Relaxed surfaces of SnCaTeSe (P4/mmm)

Miller indices refer to the conventional cell with roughly a = 4.3 Å, c = 6.2 Å. A slab's termination, or an adsorbate's site, needn't be the most stable one. Unless it was free, the lattice is the bulk crystal's, which may come from another functional.

A (001) slab (3 Ca, 3 Se, 3 Sn and 3 Te atoms), relaxed in r2SCAN+rVV10 with the first 4 atoms held:
12
Lattice="4.3618 0 0 0 4.3618 0 0 0 30.4627" pbc="T T F"
Sn 0 0 13.687
Te 2.181 2.181 13.687
Se 0 0 16.776
Ca 2.181 2.181 16.776
Te 2.181 2.181 7.44
Sn 0 0 7.784
Ca 2.181 2.181 10.524
Se 0 0 10.612
Sn 0 0 19.924
Te 2.181 2.181 19.895
Ca 2.181 2.181 22.922
Se 0 0 22.98

A (110) slab (5 Ca, 5 Se, 5 Sn and 5 Te atoms), relaxed in r2SCAN+rVV10 with the first 4 atoms held:
20
Lattice="6.1685 0 0 0 6.1771 0 0 0 27.357" pbc="T T F"
Sn 0 0 13.678
Te 3.084 0 13.678
Se 0 3.089 13.678
Ca 3.084 3.089 13.678
Te 3.084 0 7.406
Sn 0 0 7.595
Se 0 3.089 7.767
Ca 3.084 3.089 7.847
Sn 3.084 0 10.496
Te 0 0 10.554
Ca 0 3.089 10.672
Se 3.084 3.089 10.708
Se 3.084 3.089 16.649
Ca 0 3.089 16.685
Te 0 0 16.803
Sn 3.084 0 16.861
Ca 3.084 3.089 19.51
Se 0 3.089 19.59
Sn 0 0 19.762
Te 3.084 0 19.951

A (111) slab (6 Ca, 6 Se, 6 Sn and 6 Te atoms), relaxed in r2SCAN+rVV10 with the first 8 atoms held:
24
Lattice="6.1685 0 0 3.0842 6.9043 0 0 0 30.1967" pbc="T T F"
Ca 3.084 5.534 13.029
Se 6.168 5.534 13.029
Sn 3.084 1.393 14.409
Te 6.168 1.393 14.409
Se 3.084 4.156 15.788
Ca 6.168 4.156 15.788
Te 3.084 0.015 17.168
Sn 6.168 0.015 17.168
Se 3.084 1.108 7.68
Ca 6.168 1.049 7.892
Sn 3.084 3.642 8.629
Te 6.168 3.968 8.687
Ca 6.168 6.731 10.348
Se 3.084 6.902 10.447
Sn 6.168 2.707 11.471
Te 3.084 2.799 11.455
Ca 3.084 2.847 18.453
Se 6.168 2.878 18.482
Sn 6.168 5.357 20.15
Te 3.084 5.503 20.117
Ca 6.168 1.57 21.025
Se 3.084 1.473 21.064
Sn 3.084 3.737 22.522
Te 6.168 4.075 22.775

A (210) slab (14 Ca, 14 Se, 14 Sn and 14 Te atoms), relaxed in r2SCAN+rVV10 with the first 20 atoms held:
56
Lattice="9.7533 0 0 0 12.3542 0 0 0 28.6746" pbc="T T F"
Te 4.877 0 12.387
Ca 4.877 3.089 12.387
Te 4.877 6.177 12.387
Ca 4.877 9.266 12.387
Sn 7.803 0 13.362
Se 7.803 3.089 13.362
Sn 7.803 6.177 13.362
Se 7.803 9.266 13.362
Te 0.975 0 14.337
Ca 0.975 3.089 14.337
Te 0.975 6.177 14.337
Ca 0.975 9.266 14.337
Sn 3.901 0 15.313
Se 3.901 3.089 15.313
Sn 3.901 6.177 15.313
Se 3.901 9.266 15.313
Te 6.827 0 16.288
Ca 6.827 3.089 16.288
Te 6.827 6.177 16.288
Ca 6.827 9.266 16.288
Sn 9.732 11.658 7.504
Se 0.123 9.12 7.847
Te 2.798 12.273 8.17
Te 2.841 5.936 8.356
Ca 2.814 9.148 8.781
Ca 3.192 2.931 8.884
Sn 5.649 5.903 9.456
Sn 5.71 11.981 9.518
Se 5.716 9.304 9.624
Se 5.874 3.172 9.655
Te 8.719 0.012 10.293
Te 8.738 6.127 10.434
Ca 8.673 9.222 10.459
Ca 8.649 3.109 10.68
Sn 1.853 5.962 11.218
Se 1.881 3.156 11.423
Sn 1.894 12.126 11.401
Se 1.923 9.357 11.539
Se 0.028 3.18 17.136
Sn 0.056 5.949 17.273
Se 0.07 9.333 17.251
Sn 0.098 12.139 17.457
Ca 3.055 9.286 17.994
Ca 3.031 3.045 18.216
Te 2.966 12.304 18.24
Te 2.985 6.189 18.382
Se 5.83 9.349 19.019
Se 5.988 3.127 19.05
Sn 5.994 5.804 19.157
Sn 6.055 12.08 19.218
Ca 8.512 9.108 19.79
Ca 8.89 2.971 19.893
Te 8.863 12.113 20.318
Te 8.906 6.096 20.505
Se 1.828 2.943 20.827
Sn 1.971 5.481 21.171
